Relaxed crystal structures

Sr3EuO4 (Cmmm), relaxed in r2SCAN:
{"group": "Cmmm", "cell": {"a": 7.269, "b": 10.277, "c": 3.629}, "sites": [["Sr", "2a", 0, 0, 0], ["Sr", "4f", 0.25, 0.25, 0.5], ["Eu", "2b", 0.5, 0, 0], ["O", "4h", 0.2535, 0, 0.5], ["O", "4i", 0, 0.2518, 0]]}

EuNiGa4 (Cmcm), relaxed in r2SCAN:
{"group": "Cmcm", "cell": {"a": 4.137, "b": 15.697, "c": 6.473}, "sites": [["Eu", "4c", 0, 0.1167, 0.25], ["Ni", "4c", 0, 0.7783, 0.25], ["Ga", "4c", 0, 0.9257, 0.25], ["Ga", "4b", 0, 0.5, 0], ["Ga", "8f", 0, 0.3102, 0.0515]]}

EuNiAl4 (Cmcm), relaxed in r2SCAN:
{"group": "Cmcm", "cell": {"a": 4.114, "b": 15.756, "c": 6.543}, "sites": [["Eu", "4c", 0, 0.1169, 0.25], ["Ni", "4c", 0, 0.7765, 0.25], ["Al", "4c", 0, 0.922, 0.25], ["Al", "4b", 0, 0.5, 0], ["Al", "8f", 0, 0.3086, 0.0522]]}

EuRhGa3 (Cmcm), relaxed in r2SCAN:
{"group": "Cmcm", "cell": {"a": 6.326, "b": 10.256, "c": 5.886}, "sites": [["Eu", "4c", 0, 0.7635, 0.25], ["Rh", "4c", 0, 0.0952, 0.25], ["Ga", "4c", 0, 0.3303, 0.25], ["Ga", "8e", 0.2794, 0, 0]]}

EuCoAl3Si (Cmcm), relaxed in r2SCAN:
{"group": "Cmcm", "cell": {"a": 4.103, "b": 15.49, "c": 6.43}, "sites": [["Eu", "4c", 0, 0.113, 0.25], ["Co", "4c", 0, 0.7826, 0.25], ["Si", "4c", 0, 0.9217, 0.25], ["Al", "4b", 0, 0.5, 0], ["Al", "8f", 0, 0.3079, 0.0496]]}

EuNiAl4Si2 (P4/mmm), relaxed in r2SCAN:
{"group": "P4/mmm", "cell": {"a": 4.131, "c": 8.044}, "sites": [["Eu", "1b", 0, 0, 0.5], ["Ni", "1a", 0, 0, 0], ["Al", "4i", 0, 0.5, 0.1631], ["Si", "2h", 0.5, 0.5, 0.3542]]}

EuPdAl4 (Cmcm), relaxed in r2SCAN:
{"group": "Cmcm", "cell": {"a": 4.253, "b": 15.982, "c": 6.672}, "sites": [["Eu", "4c", 0, 0.117, 0.25], ["Pd", "4c", 0, 0.7774, 0.25], ["Al", "4c", 0, 0.9284, 0.25], ["Al", "4b", 0, 0.5, 0], ["Al", "8f", 0, 0.3154, 0.0514]]}

EuNiGaAl3 (Cmcm), relaxed in r2SCAN:
{"group": "Cmcm", "cell": {"a": 4.087, "b": 15.714, "c": 6.584}, "sites": [["Eu", "4c", 0, 0.1153, 0.25], ["Ni", "4c", 0, 0.7764, 0.25], ["Al", "4c", 0, 0.9218, 0.25], ["Ga", "4b", 0, 0.5, 0], ["Al", "8f", 0, 0.3075, 0.053]]}
